Relaxed structures: SrFI on ZrSe3

In the stack, the two sheets are strained by up to about 3% to share a cell.

The stack (F12I12Se30Sr12Zr10), relaxed in r2SCAN+rVV10:
76
Lattice="9.3557 0 0 3.5596 11.1719 0 0 0 29.9442" pbc="T T F"
Se 8.853 0.905 7.038
Se 4.429 1.249 7.021
Se 5.823 3.141 7.039
Se 1.399 3.484 7.021
Se 2.795 5.375 7.039
Se 7.722 5.718 7.022
Se 9.118 7.608 7.038
Se 4.693 7.951 7.019
Se 6.087 9.843 7.039
Se 11.019 10.185 7.02
Zr 6.637 1.07 8.661
Zr 3.605 3.305 8.663
Zr 9.932 5.539 8.662
Zr 6.901 7.774 8.663
Zr 3.87 10.007 8.662
Se 1.958 1.069 9.593
Se 8.282 3.303 9.596
Se 5.254 5.541 9.599
Se 11.577 7.771 9.6
Se 8.552 10.011 9.595
Se 5.119 2.184 10.645
Se 2.088 4.421 10.645
Se 8.414 6.653 10.644
Se 5.383 8.887 10.644
Se 11.708 11.12 10.646
Zr 9.793 2.179 11.576
Zr 6.76 4.412 11.58
Zr 3.736 6.651 11.585
Zr 10.066 8.891 11.581
Zr 7.032 11.126 11.573
Se 1.257 0.114 13.204
Se 2.646 2.011 13.204
Se 7.587 2.344 13.217
Se 8.971 4.245 13.187
Se 4.545 4.583 13.209
Se 5.947 6.469 13.237
Se 10.872 6.822 13.224
Se 2.921 8.707 13.221
Se 7.836 9.046 13.159
Se 9.227 10.939 13.249
I 2.168 1.096 16.95
I 5.873 2.966 16.901
I 9.597 4.827 16.94
I 3.942 6.689 16.902
I 7.657 8.544 16.941
I 11.371 10.415 16.9
Sr 4.991 0.17 18.582
Sr 8.698 2.031 18.582
Sr 3.058 3.895 18.582
Sr 6.766 5.753 18.582
Sr 10.482 7.62 18.582
Sr 4.833 9.477 18.583
F 0.307 0.169 19.94
F 6.844 1.102 19.948
F 4.023 2.03 19.939
F 7.732 3.893 19.939
F 4.911 4.823 19.946
F 2.092 5.757 19.941
F 5.798 7.613 19.939
F 2.979 8.549 19.948
F 9.517 9.482 19.939
F 6.691 10.408 19.949
F 1.199 2.963 19.951
F 8.624 6.688 19.951
Sr 2.166 1.101 21.305
Sr 5.877 2.963 21.307
Sr 9.59 4.825 21.305
Sr 3.945 6.687 21.308
Sr 7.657 8.549 21.304
Sr 11.369 10.411 21.308
I 4.987 0.17 22.968
I 8.7 2.032 22.969
I 3.057 3.894 22.969
I 6.767 5.756 22.968
I 10.479 7.618 22.969
I 4.836 9.48 22.968
